Relaxed structures from a DFT study of an As dangling bond (backed by two Ga and one Al) near the interface of Al2O3 on As-terminated GaAs(001)

They can include metastable forms and reference structures, such as a clean host or a free molecule. Learned potentials proposed many of the starting structures, and made any amorphous part.

A periodic cell (Al56As56Ga48H3O78, charge -1), relaxed in HSE06:
241
Lattice="11.3358 0 0 0 11.3358 0 -0.0883 -0.3394 31.3893" pbc="T T T"
As 9.643 3.486 0.029
As 1.647 6.952 0.031
As 3.621 3.506 0.232
As 7.567 7.35 0.285
As 0.866 0.408 0.367
As 10.343 10.031 0.536
As 4.867 10.161 0.742
As 6.572 0.588 0.902
Ga 8.651 5.328 1.356
Ga 2.704 5.378 1.53
Ga 11.205 2.562 1.589
Ga 0.196 8.026 1.618
Ga 5.406 2.71 1.712
Ga 5.911 8.183 1.867
Ga 2.767 11.021 1.869
Ga 8.604 10.958 2.056
As 7.114 4.006 2.961
As 4.27 6.732 3.026
As 9.946 6.723 3.027
As 1.373 3.92 3.07
As 4.153 1.19 3.245
As 1.445 9.487 3.212
As 9.974 1.188 3.261
As 7.173 9.557 3.426
Ga 8.443 2.6 4.535
Ga 11.313 5.319 4.503
Ga 5.697 5.356 4.471
Ga 2.749 2.6 4.622
Ga 2.904 8.095 4.568
Ga 8.626 8.068 4.646
Ga 0.042 10.993 4.596
Ga 5.634 11.065 4.631
As 1.412 1.1 6.035
As 7.084 1.147 6
As 4.266 3.98 5.974
As 9.891 3.956 5.994
As 1.429 6.708 5.969
As 7.095 6.714 6.004
As 4.244 9.584 6.009
As 9.974 9.577 6.03
Ga 5.652 2.549 7.407
Ga 11.299 2.51 7.414
Ga 2.842 5.346 7.429
Ga 0.055 8.149 7.412
Ga 5.69 8.18 7.405
Ga 2.837 11.01 7.441
Ga 8.509 11.017 7.398
Ga 8.494 5.332 7.45
As 4.264 1.111 8.841
As 1.407 3.915 8.839
As 4.257 6.781 8.846
As 9.934 6.766 8.836
As 7.096 9.601 8.837
As 9.906 1.09 8.856
As 7.07 3.924 8.867
As 1.427 9.572 8.856
Ga 2.831 2.508 10.268
Ga 8.483 2.504 10.281
Ga -0.013 5.332 10.259
Ga 5.671 5.371 10.268
Ga 2.841 8.178 10.29
Ga 8.515 8.174 10.257
Ga -0.015 10.974 10.258
Ga 5.692 11.041 10.259
As 1.411 1.054 11.656
As 7.109 1.085 11.734
As 4.251 3.961 11.679
As 9.863 3.964 11.694
As 1.41 6.728 11.693
As 7.112 6.759 11.704
As 4.263 9.632 11.671
As 9.89 9.581 11.713
Ga 11.269 2.464 12.998
Ga 5.706 2.583 13.086
Ga 2.823 5.331 13.146
Ga 11.28 8.103 13.094
Ga 5.712 8.239 13.055
Ga 2.851 11.026 13.122
Ga 8.467 5.349 13.225
Ga 8.511 10.995 13.202
As 1.371 3.791 14.425
As 1.397 9.514 14.448
As 9.97 1.106 14.54
As 4.275 1.206 14.474
As 4.319 6.833 14.478
As 7.052 9.559 14.613
As 7.055 3.906 14.673
As 9.917 6.753 14.661
Ga 11.237 5.059 15.9
Ga 2.853 8.194 15.893
Ga 0.125 10.986 15.907
Ga 5.674 11.153 15.905
Ga 2.808 2.512 15.977
Ga 5.507 5.329 16.011
Ga 8.547 2.445 16.084
Ga 8.548 8.245 16.133
As 1.947 6.088 16.98
As 3.704 10.222 17.151
As 9.573 10.185 17.157
As 1.875 0.623 17.392
As 3.706 4.373 17.417
As 10.142 3.608 17.503
As 7.059 6.692 17.519
As 7.044 1.043 17.552
H 5.948 2.132 17.715
H 1.511 6.375 18.395
Al 8.703 5.205 18.607
Al 10.021 9.843 19.433
Al 4.219 10.254 19.512
O 9.729 6.105 19.721
Al 6.37 7.384 19.741
O 10.875 8.33 19.969
O 5.032 8.713 20.016
O 5.293 0.283 20.102
O 8.387 10.127 20.126
O 8.182 4.324 20.161
O 2.548 10.291 20.183
Al 7.256 0.121 20.31
O 2.709 1.976 20.293
O 2.205 7.462 20.277
O 5.463 3.242 20.448
Al 1.165 9.058 20.423
O 0.05 10.644 20.438
Al 1.464 0.56 20.454
O 5.106 6.249 20.483
O 8.241 1.595 20.581
Al 4.426 1.786 20.598
O 0.245 1.954 20.641
O 0.347 4.625 20.669
Al 3.917 7.545 20.736
Al 7.236 3.064 20.833
O 2.832 4.663 20.848
O 7.722 7.741 20.806
Al 1.543 5.889 20.872
Al 9.572 7.417 20.939
Al 1.52 3.254 20.994
Al 9.875 4.755 20.954
Al 4.58 4.689 21.176
Al 9.968 1.655 21.314
Al 7.851 9.227 21.882
O 9.669 3.263 22.085
O 7.194 10.91 22.128
O 9.72 6.054 22.196
O 9.585 8.896 22.157
O 1.038 9.03 22.194
O 1.766 0.613 22.311
O 4.383 1.696 22.364
Al 10.913 10.113 22.408
O 10.124 0.391 22.511
O 3.747 7.72 22.467
O 6.992 2.904 22.607
O 1.336 6.349 22.583
O 1.471 3.437 22.937
O 4.828 4.52 22.89
O 4.151 10.244 22.919
Al 3.401 0.381 23.049
Al 2.061 7.91 23.062
O 6.662 8.517 23.181
Al 4.922 8.811 23.297
Al 8.548 3.053 23.439
Al 5.427 2.616 23.455
Al 1.334 1.787 23.608
Al 7.496 0.214 23.764
Al 1.317 5.051 23.797
Al 9.521 5.92 23.925
O 8.619 1.535 24.239
O 11.192 10.327 24.201
O 5.992 0.913 24.372
O 8.47 4.5 24.383
O 2.73 1.114 24.517
O 8.734 7.382 24.465
Al 10.03 0.397 24.557
O -0.054 1.784 24.633
Al 4.565 5.046 24.647
O 8.641 10.402 24.563
O 11.07 5.349 24.675
O 2.749 5.582 24.697
O 2.058 8.512 24.7
Al 6.726 7.647 24.832
O 4.932 3.297 24.963
O 6.273 5.921 25.036
O 4.92 8.228 24.957
Al 9.095 8.877 25.349
Al 0.764 9.53 25.426
Al 7.48 4.879 25.856
Al 3.477 8.954 25.854
O 4.207 10.566 25.943
Al 5.576 0.328 25.999
Al 2.828 0.531 26.209
O 7.554 8.505 26.268
O 10.699 8.752 26.287
Al -0.048 1.968 26.422
O 1.858 10.371 26.439
O 10.27 0.497 26.507
O 4.196 5.008 26.515
Al 10.793 5.099 26.518
O 8.963 5.609 26.624
Al 2.754 5.973 26.596
Al 4.737 3.343 26.736
O 4.439 1.478 26.837
O 1.686 1.875 26.816
O 6.951 0.017 26.927
O 10.565 3.443 26.976
O 6.557 3.793 26.962
O 1.091 5.573 26.98
O 3.159 7.682 27.035
Al 7.687 8.38 27.994
Al 11.081 8.673 28.104
Al 10.296 0.29 28.279
O 3.767 3.12 28.401
Al 8.798 5.635 28.406
O 7.384 6.719 28.487
Al 6.913 0.101 28.643
Al 1.697 2.337 28.563
O 0.992 7.602 28.643
O 9.376 8.581 28.615
O 11.181 1.745 28.703
Al 6.786 3.551 28.743
O 10.512 5.48 28.676
O 0.154 10.323 28.673
Al 4.426 1.376 28.753
O 2.905 5.815 28.84
O 8.442 4.011 28.9
Al 2.891 7.686 28.872
O 5.119 -0.259 29.004
O 6.218 1.905 28.981
Al 1 5.715 28.954
O 8.77 -0.011 29.108
O 2.639 0.878 29.052
Al 10.531 3.523 29.077
O 1.044 3.861 29.146
O 7.083 9.516 29.215
O 4.798 7.764 29.347
O 5.646 4.848 29.402
O 2.92 9.448 29.355
Al 1.721 10.737 29.545
Al 3.885 4.47 29.585
Al 4.712 9.53 29.747
Al 6.081 6.561 29.759
Al 8.771 9.701 29.965
H 6.863 0.404 30.836

A periodic cell (Al56As56Ga48H3O78, net moment 1 μB), relaxed in HSE06:
241
Lattice="11.3358 0 0 0 11.3358 0 -0.0883 -0.3394 31.3893" pbc="T T T"
As 3.617 3.512 0.248
As 10.453 4.354 0.205
As 0.789 6.187 0.224
As 7.505 7.321 0.326
As 1.035 0.501 0.408
As 10.265 10.019 0.496
As 4.878 10.158 0.713
As 6.56 0.575 0.908
Ga 8.547 5.436 1.547
Ga 0.082 2.538 1.63
Ga 5.368 2.665 1.735
Ga 2.632 5.233 1.661
Ga 11.23 8.021 1.68
Ga 5.864 8.186 1.877
Ga 2.821 11.062 1.873
Ga 8.57 10.89 2.025
As 7.085 3.951 2.977
As 4.181 6.741 3.003
As 1.429 9.441 3.113
As 9.938 1.205 3.166
As 9.84 6.73 3.222
As 4.176 1.165 3.314
As 1.386 3.861 3.257
As 7.128 9.545 3.451
Ga 5.638 5.346 4.452
Ga 0.019 10.978 4.506
Ga 8.45 2.565 4.553
Ga 11.282 5.305 4.607
Ga 2.834 8.094 4.577
Ga 2.778 2.526 4.744
Ga 5.632 11.042 4.688
Ga 8.53 8.101 4.772
As 1.363 1.031 6.046
As 7.087 1.131 6.029
As 9.856 3.92 6.039
As 4.271 3.972 6.015
As 1.408 6.709 6.012
As 7.01 6.685 6.037
As 4.201 9.56 6.02
As 9.967 9.607 6.035
Ga 5.656 2.534 7.443
Ga 11.277 2.467 7.442
Ga 0.021 8.156 7.434
Ga 5.629 8.159 7.443
Ga 8.505 11.013 7.438
Ga 2.826 5.334 7.463
Ga 8.446 5.31 7.475
Ga 2.8 10.972 7.468
As 4.239 1.091 8.842
As 1.387 3.888 8.847
As 9.898 6.755 8.837
As 7.071 9.58 8.842
As 9.889 1.073 8.901
As 7.051 3.906 8.908
As 4.224 6.763 8.889
As 1.399 9.55 8.892
Ga 2.814 2.487 10.282
Ga 8.468 2.489 10.319
Ga 11.295 5.316 10.259
Ga 5.647 5.353 10.302
Ga 2.809 8.157 10.329
Ga 8.485 8.157 10.273
Ga 5.669 11.023 10.267
Ga 11.302 10.954 10.296
As 1.398 1.038 11.675
As 7.083 1.064 11.746
As 4.228 3.938 11.696
As 9.848 3.955 11.711
As 1.379 6.701 11.708
As 7.091 6.743 11.726
As 4.243 9.617 11.685
As 9.864 9.558 11.73
Ga 11.255 2.451 13.01
Ga 5.686 2.564 13.101
Ga 11.256 8.081 13.108
Ga 5.688 8.223 13.071
Ga 2.837 11.01 13.142
Ga 2.799 5.309 13.159
Ga 8.45 5.333 13.243
Ga 8.488 10.976 13.214
As 1.357 3.769 14.44
As 9.951 1.09 14.543
As 4.26 1.19 14.491
As 4.294 6.813 14.487
As 1.378 9.493 14.455
As 7.034 9.541 14.623
As 7.038 3.885 14.684
As 9.902 6.733 14.676
Ga 11.223 5.037 15.909
Ga 2.83 8.173 15.905
Ga 0.107 10.97 15.907
Ga 5.659 11.132 15.914
Ga 2.794 2.494 15.993
Ga 5.489 5.311 16.015
Ga 8.535 2.427 16.091
Ga 8.535 8.229 16.135
As 1.93 6.062 16.994
As 3.685 10.203 17.149
As 9.552 10.175 17.15
As 1.856 0.602 17.399
As 3.695 4.355 17.429
As 10.132 3.586 17.51
As 7.049 6.679 17.508
As 7.034 1.021 17.559
H 5.938 2.108 17.734
H 1.473 6.333 18.409
Al 8.699 5.201 18.591
Al 10.027 9.835 19.417
Al 4.225 10.248 19.498
O 9.731 6.105 19.699
Al 6.381 7.381 19.727
O 10.888 8.325 19.958
O 5.047 8.715 20.011
O 5.294 0.274 20.096
O 8.396 10.121 20.122
O 8.184 4.326 20.151
O 2.221 7.474 20.249
O 2.559 10.292 20.18
Al 7.263 0.119 20.277
O 2.717 1.974 20.275
Al 1.473 0.556 20.423
O 5.471 3.232 20.423
Al 1.176 9.062 20.404
O 0.053 10.642 20.425
O 5.114 6.246 20.461
O 8.254 1.589 20.565
Al 4.433 1.779 20.58
O 0.254 1.947 20.618
O 0.351 4.619 20.63
Al 3.929 7.541 20.713
Al 7.243 3.056 20.807
O 2.834 4.665 20.819
Al 1.543 5.894 20.804
O 7.731 7.737 20.795
Al 9.881 4.75 20.925
Al 9.581 7.413 20.92
Al 1.524 3.252 20.95
Al 4.585 4.681 21.132
Al 9.979 1.647 21.291
Al 7.863 9.233 21.855
O 9.689 3.258 22.063
O 9.593 8.893 22.145
O 7.199 10.912 22.113
O 9.736 6.048 22.175
O 1.051 9.04 22.178
O 1.772 0.611 22.294
O 4.391 1.696 22.351
O 3.76 7.717 22.446
Al 10.921 10.107 22.388
O 10.139 0.389 22.504
O 1.322 6.357 22.519
O 7.005 2.902 22.582
O 4.84 4.507 22.849
O 1.466 3.435 22.9
Al 3.403 0.391 23.035
Al 2.067 7.903 23.023
O 4.125 10.238 22.97
O 6.671 8.524 23.169
Al 4.93 8.809 23.276
Al 5.445 2.616 23.435
Al 8.561 3.054 23.407
Al 1.337 1.788 23.573
Al 7.504 0.219 23.742
Al 1.305 5.051 23.711
Al 9.536 5.93 23.9
O 8.63 1.541 24.223
O 11.184 10.304 24.198
O 6.006 0.935 24.349
O 8.483 4.506 24.347
Al 10.033 0.392 24.525
O 2.735 1.138 24.506
O 8.761 7.389 24.462
O -0.048 1.777 24.604
Al 4.606 5.055 24.58
O 2.766 5.595 24.577
O 8.645 10.41 24.563
O 11.096 5.368 24.66
O 2.049 8.462 24.681
Al 6.734 7.673 24.816
O 4.921 8.249 24.947
O 5.003 3.335 24.954
O 6.279 5.94 24.999
Al 9.12 8.886 25.345
Al 0.77 9.501 25.407
Al 7.487 4.893 25.806
Al 3.473 9.017 25.814
Al 5.603 0.38 25.985
O 4.246 10.607 25.959
Al 2.851 0.543 26.194
O 7.57 8.507 26.259
O 10.727 8.748 26.314
Al -0.037 1.971 26.373
Al 2.744 6.049 26.357
O 1.919 10.332 26.378
O 10.292 0.514 26.528
O 4.158 5.05 26.471
Al 10.831 5.146 26.503
O 8.961 5.588 26.596
Al 4.751 3.404 26.729
O 4.462 1.536 26.82
O 1.676 1.852 26.817
O 6.985 0.079 26.905
O 1.159 5.639 26.95
O 10.626 3.467 26.951
O 6.582 3.852 26.969
O 3.169 7.689 26.974
Al 7.709 8.377 27.981
Al 11.11 8.701 28.147
Al 10.315 0.306 28.305
O 3.8 3.172 28.409
Al 8.82 5.622 28.369
O 10.556 5.524 28.543
O 7.433 6.713 28.508
Al 6.939 0.137 28.616
Al 1.714 2.34 28.553
O 9.386 8.619 28.614
Al 4.461 1.415 28.724
Al 6.837 3.57 28.729
O 1.04 7.629 28.721
O 0.213 10.359 28.689
O 11.152 1.789 28.773
Al 2.973 7.718 28.77
Al 10.575 3.566 28.944
O 8.535 3.977 28.938
Al 1.059 5.749 28.901
O 5.149 -0.217 28.983
O 2.685 0.894 29.003
O 6.263 1.935 28.981
O 8.768 0.001 29.122
O 1.084 3.897 29.051
O 2.91 5.915 29.126
O 7.048 9.511 29.179
O 4.851 7.779 29.285
O 5.686 4.846 29.398
O 2.973 9.438 29.376
Al 3.92 4.494 29.635
Al 1.792 10.768 29.578
Al 4.812 9.545 29.706
Al 6.103 6.557 29.756
Al 8.717 9.697 29.986
H 6.844 0.424 30.841

A periodic cell (Al112As112Ga96H7O156, charge +1), relaxed in HSE06:
483
Lattice="11.3358 11.3358 0 -11.3358 11.3358 0 -0.0883 -0.3394 31.3893" pbc="T T T"
As -1.709 14.813 0.032
As -0.903 4.374 0.216
As 0.806 6.184 0.244
As 1.109 17.862 0.248
As -3.812 7.394 0.335
As -7.723 14.842 0.26
As 3.605 14.881 0.256
As -3.797 18.671 0.305
As 0.856 11.732 0.38
As -10.473 11.778 0.38
H 0.035 16.81 0.494
As -1.016 10.007 0.551
As -1.012 21.385 0.552
As 4.841 10.143 0.729
As -6.489 10.183 0.736
As -4.77 11.937 0.914
As 6.529 11.908 0.914
Ga -2.754 16.633 1.385
Ga -2.795 5.476 1.561
Ga -0.179 13.874 1.625
Ga -0.025 2.572 1.7
Ga 2.637 5.221 1.683
Ga 5.339 14.011 1.731
Ga 2.693 16.629 1.69
Ga -0.029 7.979 1.758
Ga -5.959 14.026 1.754
Ga 0.042 19.412 1.796
Ga -5.475 8.219 1.899
Ga 5.882 8.17 1.869
Ga -8.581 11.049 1.889
Ga 2.736 11.006 1.875
Ga -2.763 10.943 2.075
Ga 8.552 10.934 2.064
As 4.187 6.734 3.007
As -4.266 15.325 2.99
As 7.063 15.308 2.969
As 4.217 18.098 3.048
As -1.495 18.03 3.109
As -1.509 6.744 3.247
As 1.416 9.425 3.19
As 9.904 12.554 3.231
As 1.317 15.202 3.15
As 1.439 20.838 3.234
As 1.372 3.857 3.271
As -7.207 12.519 3.292
As -1.406 12.504 3.287
As 4.104 12.5 3.275
As 7.128 9.537 3.448
As -4.203 9.563 3.463
Ga -5.706 16.672 4.481
Ga 5.64 16.689 4.492
Ga -0.067 5.305 4.629
Ga 2.856 8.071 4.609
Ga -0.004 10.954 4.601
Ga -2.936 13.919 4.578
Ga 8.401 13.938 4.582
Ga -0.07 16.644 4.562
Ga 2.859 19.43 4.632
Ga -0.003 22.344 4.594
Ga 5.594 11.047 4.656
Ga -5.735 11.059 4.678
Ga 2.7 13.886 4.686
Ga -2.786 19.388 4.715
Ga -2.822 8.111 4.801
Ga -8.574 13.864 4.766
As 1.399 6.703 6.03
As -7.128 9.577 6.048
As 4.201 9.566 6.027
As -4.289 12.473 6.042
As 7.042 12.469 6.018
As -7.088 15.31 6.033
As -1.49 15.272 6.027
As 4.224 15.296 5.987
As -4.321 18.029 6.031
As 1.386 18.035 6.002
As -1.402 20.916 6.033
As -1.498 3.93 6.058
As -4.327 6.69 6.066
As -1.394 9.586 6.093
As -9.98 12.392 6.094
As 1.361 12.382 6.063
Ga 5.635 8.164 7.448
Ga 8.473 11.007 7.43
Ga -0.078 13.818 7.446
Ga 5.616 13.873 7.439
Ga 0.009 19.485 7.44
Ga -0.078 2.484 7.477
Ga -2.897 5.317 7.507
Ga 2.81 5.331 7.489
Ga 0.012 8.141 7.472
Ga -5.712 8.166 7.472
Ga -8.542 10.978 7.499
Ga -2.863 11.022 7.459
Ga 2.797 10.982 7.479
Ga -5.703 13.874 7.468
Ga -2.894 16.651 7.48
Ga 2.805 16.667 7.462
As -1.449 18.092 8.845
As 1.371 3.896 8.876
As -1.446 6.75 8.87
As 4.219 6.769 8.891
As -4.278 9.586 8.869
As 1.395 9.556 8.898
As 7.057 9.586 8.854
As -7.11 12.432 8.869
As -1.464 12.42 8.903
As 4.227 12.429 8.856
As 9.861 12.404 8.896
As -4.293 15.249 8.911
As 1.372 15.228 8.853
As 7.025 15.238 8.904
As 4.205 18.096 8.889
As 1.384 20.882 8.895
Ga -0.052 5.317 10.296
Ga -2.862 8.161 10.297
Ga 2.804 8.163 10.337
Ga -5.68 11.028 10.295
Ga -0.046 10.962 10.299
Ga 5.658 11.028 10.286
Ga -8.537 13.826 10.307
Ga -2.882 13.832 10.331
Ga 2.797 13.827 10.293
Ga 8.445 13.822 10.324
Ga -5.697 16.694 10.31
Ga -0.052 16.655 10.273
Ga 5.631 16.69 10.308
Ga -2.861 19.496 10.285
Ga 2.795 19.492 10.337
Ga -0.051 22.292 10.299
As -1.508 3.949 11.721
As -4.259 6.74 11.733
As 1.376 6.71 11.721
As -7.109 9.615 11.695
As -1.479 9.567 11.738
As 4.232 9.62 11.696
As -9.957 12.373 11.683
As 1.384 12.378 11.681
As -7.115 15.279 11.705
As -1.499 15.295 11.72
As 4.216 15.274 11.703
As 1.369 18.04 11.717
As -4.254 18.081 11.733
As -1.483 20.899 11.736
As -4.262 12.405 11.761
As 7.071 12.401 11.76
Ga -0.096 2.451 13.024
Ga -0.092 13.791 13.023
Ga -0.088 8.089 13.118
Ga -5.659 8.224 13.082
Ga 5.68 8.227 13.082
Ga -8.512 11.013 13.15
Ga 2.826 11.017 13.149
Ga -5.659 13.906 13.117
Ga 5.674 13.903 13.115
Ga -0.091 19.421 13.116
Ga 2.795 5.313 13.169
Ga -2.855 10.982 13.227
Ga 8.479 10.978 13.227
Ga 2.792 16.646 13.166
Ga -2.901 5.33 13.256
Ga -2.897 16.671 13.255
As 1.354 3.771 14.441
As 1.354 15.107 14.445
As 4.288 6.813 14.495
As 1.368 9.504 14.46
As -7.093 12.53 14.498
As 4.243 12.531 14.501
As 4.285 18.146 14.493
As 1.367 20.835 14.46
As -4.31 9.546 14.628
As 7.026 9.545 14.631
As -1.393 12.429 14.554
As 9.941 12.425 14.556
As -1.442 6.732 14.674
As -4.305 15.225 14.695
As 7.027 15.222 14.696
As -1.441 18.069 14.678
Ga -0.119 5.038 15.909
Ga 2.821 8.177 15.902
Ga 0.099 10.971 15.921
Ga -5.686 11.138 15.919
Ga 5.647 11.136 15.92
Ga -0.119 16.374 15.912
Ga 2.82 19.511 15.902
Ga 0.099 22.303 15.921
Ga -8.552 13.836 16.007
Ga 2.784 13.837 16.01
Ga -5.852 16.655 16.029
Ga 5.48 16.653 16.028
Ga -2.805 8.23 16.136
Ga -2.806 13.767 16.106
Ga 8.528 13.764 16.105
Ga -2.805 19.564 16.138
As 1.921 6.07 16.994
As 1.921 17.406 16.997
As -7.659 10.202 17.15
As -1.799 10.182 17.153
As 3.674 10.203 17.152
As 9.537 10.18 17.153
As 3.676 4.371 17.438
As -9.476 11.929 17.408
As 1.858 11.931 17.411
As 3.676 15.707 17.441
As -1.206 3.586 17.514
As -4.283 6.677 17.511
As -1.204 14.922 17.517
As -4.278 18.011 17.515
As -4.307 12.357 17.568
As 7.029 12.353 17.568
H -5.403 13.437 17.758
H 5.934 13.434 17.762
H 1.46 6.345 18.407
H 1.46 17.682 18.41
Al -2.632 5.205 18.586
Al -2.629 16.539 18.595
Al -1.301 9.84 19.414
Al -1.302 21.171 19.413
Al -7.102 10.247 19.495
Al 4.232 10.25 19.496
O -1.597 6.11 19.691
Al -4.943 7.38 19.727
Al 6.394 7.384 19.728
O -1.595 17.443 19.701
O -0.438 8.33 19.953
O -6.279 8.713 20.006
O 5.058 8.717 20.006
O -0.439 19.663 19.955
O -3.146 4.332 20.149
O -2.929 10.125 20.127
O 8.406 10.123 20.125
O -6.034 11.607 20.094
O 5.3 11.609 20.094
O 2.232 7.48 20.244
O -8.766 10.292 20.177
O 2.57 10.296 20.183
O -3.144 15.667 20.157
O 2.231 18.811 20.248
Al -4.064 11.458 20.273
Al 7.271 11.458 20.267
O -8.605 13.316 20.264
O 2.727 13.314 20.274
Al 1.186 9.066 20.4
O 0.06 10.646 20.424
Al -9.852 11.895 20.401
Al 1.482 11.895 20.416
O -5.854 14.57 20.423
O 5.478 14.569 20.421
Al 1.187 20.398 20.398
O 0.061 21.98 20.42
O -6.209 6.244 20.464
O 5.127 6.248 20.459
O 0.266 1.951 20.603
O 0.363 4.624 20.619
O -3.073 12.928 20.565
O 8.263 12.929 20.556
Al -6.891 13.116 20.574
Al 4.442 13.115 20.578
O 0.263 13.287 20.616
O 0.361 15.958 20.631
Al -7.395 7.539 20.708
Al 3.941 7.542 20.706
O 2.847 4.671 20.815
Al 1.555 5.898 20.794
O -3.593 7.74 20.793
O 7.743 7.74 20.797
Al -4.083 14.394 20.811
Al 7.25 14.394 20.8
O 2.844 16.005 20.819
Al 1.553 17.232 20.804
Al 1.537 3.257 20.934
Al -1.444 4.754 20.913
Al -1.745 7.417 20.913
Al 1.534 14.591 20.946
Al -1.446 16.089 20.926
Al -1.744 18.752 20.921
Al 4.597 4.684 21.13
Al 4.594 16.016 21.135
Al -1.347 1.654 21.276
Al -1.348 12.988 21.29
Al -3.459 9.238 21.85
Al 7.875 9.239 21.85
O -1.635 3.262 22.053
O -1.73 8.894 22.146
O -4.129 10.915 22.114
O 7.206 10.917 22.108
O -1.638 14.597 22.067
O -1.729 20.234 22.147
O -1.589 6.05 22.167
O 1.061 9.043 22.174
O -1.59 17.386 22.178
O 1.062 20.378 22.172
O -9.553 11.946 22.276
O 1.781 11.947 22.29
O -6.933 13.026 22.345
O 4.406 13.024 22.349
O -7.561 7.714 22.442
O 3.773 7.716 22.44
Al -0.404 10.113 22.38
Al -0.4 21.453 22.372
O 1.332 6.362 22.51
O -1.186 11.732 22.505
O 10.149 11.735 22.494
O 1.337 17.696 22.52
O -4.322 14.236 22.587
O 7.015 14.235 22.576
O -6.479 15.846 22.848
O 1.48 3.437 22.885
O 1.481 14.772 22.894
O 4.845 15.835 22.854
Al 2.08 7.907 23.013
O -7.199 10.232 22.975
O 4.127 10.231 22.99
Al -7.926 11.719 23.019
Al 3.411 11.724 23.028
Al 2.082 19.244 23.013
O -4.646 8.523 23.168
O 6.685 8.527 23.17
Al -6.387 8.805 23.269
Al 4.944 8.805 23.273
Al -2.764 3.056 23.395
Al -5.885 13.946 23.433
Al 5.457 13.948 23.433
Al -2.766 14.391 23.411
Al 1.35 1.789 23.55
Al 1.35 13.127 23.566
Al 1.314 5.051 23.693
Al -3.819 11.558 23.74
Al 7.517 11.56 23.734
Al 1.317 16.385 23.706
Al -1.793 5.929 23.887
Al -1.793 17.262 23.9
O -0.14 10.309 24.191
O -2.693 12.879 24.227
O 8.642 12.883 24.217
O -0.129 21.66 24.182
O -2.843 4.505 24.343
O -5.317 12.27 24.359
O 6.021 12.264 24.358
O -2.842 15.839 24.362
O -2.57 7.383 24.462
Al -1.287 11.735 24.519
Al 10.049 11.739 24.501
O -8.597 12.464 24.492
O 2.749 12.476 24.5
O -2.575 18.721 24.459
O -0.03 1.791 24.589
Al 4.614 5.049 24.576
O -0.231 5.366 24.648
O 2.774 5.594 24.567
O -2.68 10.413 24.562
O 8.663 10.419 24.553
O -0.027 13.12 24.607
Al 4.614 16.382 24.584
O 2.772 16.92 24.588
O 2.063 8.461 24.675
O -0.23 16.691 24.653
O 2.068 19.808 24.67
Al -4.584 7.667 24.814
Al 6.749 7.666 24.814
O -6.393 8.244 24.941
O 4.934 8.237 24.943
O -6.364 14.656 24.946
O -5.047 5.935 25.005
O 5.029 14.663 24.959
O -5.045 17.269 25.013
Al -2.205 8.887 25.331
Al -2.209 20.226 25.324
Al 0.786 9.505 25.392
Al 0.787 20.848 25.385
Al -3.841 4.882 25.802
Al -7.842 9 25.797
Al 3.49 9.009 25.801
Al -3.833 16.226 25.825
O -7.085 10.597 25.954
O 4.259 10.598 25.963
Al -5.724 11.704 25.988
Al 5.621 11.702 25.99
Al -8.478 11.868 26.172
Al 2.866 11.877 26.18
Al 2.746 6.048 26.338
O -3.744 8.505 26.267
O 7.587 8.52 26.257
O -0.595 8.739 26.297
O -0.6 20.09 26.284
Al -0.009 1.979 26.352
O -9.419 10.334 26.387
O 1.926 10.335 26.376
Al -0.012 13.31 26.377
Al 2.75 17.36 26.371
O 4.148 5.039 26.475
Al -0.498 5.143 26.482
O -1.026 11.85 26.508
O 10.311 11.867 26.512
Al -0.502 16.444 26.485
O 4.168 16.368 26.475
O -2.364 5.579 26.595
O -2.338 16.939 26.598
Al -6.595 14.726 26.716
Al 4.767 14.725 26.73
O 1.698 1.844 26.82
O -6.876 12.856 26.829
O 4.474 12.856 26.83
O 1.707 13.185 26.831
O -0.687 3.468 26.947
O 1.162 5.639 26.942
O -4.353 11.396 26.924
O 6.995 11.4 26.925
O 3.174 7.683 26.966
O -0.7 14.789 26.973
O -4.777 15.179 26.96
O 6.594 15.185 26.982
O 1.154 16.941 26.954
O 3.183 19.012 26.96
Al -3.6 8.388 27.99
Al 7.732 8.404 27.98
Al -0.207 8.685 28.112
Al -0.205 20.032 28.097
Al -1.002 11.647 28.273
Al 10.337 11.669 28.279
Al -2.506 5.614 28.364
O -7.571 14.49 28.418
O 3.839 14.499 28.417
Al -2.495 16.982 28.371
Al 1.757 2.359 28.547
O -3.881 6.723 28.517
O -3.894 18.077 28.488
O -0.771 5.52 28.551
O -1.914 8.606 28.623
Al -4.389 11.467 28.633
Al 6.951 11.467 28.635
Al 1.69 13.667 28.575
O -0.774 16.843 28.639
O -1.913 19.954 28.614
O 1.049 7.622 28.712
O 0.208 10.342 28.662
Al -6.876 12.731 28.729
Al 4.464 12.744 28.732
O -0.132 13.098 28.75
Al -4.521 14.911 28.728
Al 6.846 14.9 28.74
O 1.051 18.958 28.668
Al 2.969 19.043 28.75
O 0.205 21.691 28.666
O -0.158 1.798 28.777
Al 2.975 7.713 28.756
Al -0.744 3.565 28.928
O -2.789 3.971 28.943
Al 1.065 5.748 28.881
O -2.853 15.36 28.878
Al 1.063 17.069 28.878
O -6.184 11.096 28.997
O 5.152 11.107 28.996
O -5.096 13.269 28.98
O 6.275 13.261 29
O 1.095 3.904 29.059
O 2.91 5.919 29.136
O -2.532 11.347 29.107
O 8.811 11.369 29.127
O -8.661 12.226 29.061
O 2.676 12.237 29.076
Al -0.781 14.875 29.057
O 1.079 15.225 29.132
O 2.928 17.233 29.062
O -4.219 9.524 29.213
O 7.125 9.543 29.205
O -6.482 7.789 29.298
O 4.854 7.801 29.277
O -8.386 9.428 29.376
O 2.952 9.434 29.369
O -5.671 16.201 29.399
O 5.71 16.195 29.427
Al -9.571 10.751 29.547
Al 3.908 4.492 29.633
Al 1.762 10.751 29.556
Al 3.935 15.831 29.619
Al 6.115 6.578 29.728
Al -6.571 9.546 29.735
Al 4.763 9.554 29.723
Al -5.212 6.579 29.754
Al 8.806 9.735 29.948
Al -2.536 9.731 29.951
H 6.823 11.739 30.849
H -4.493 11.774 30.847
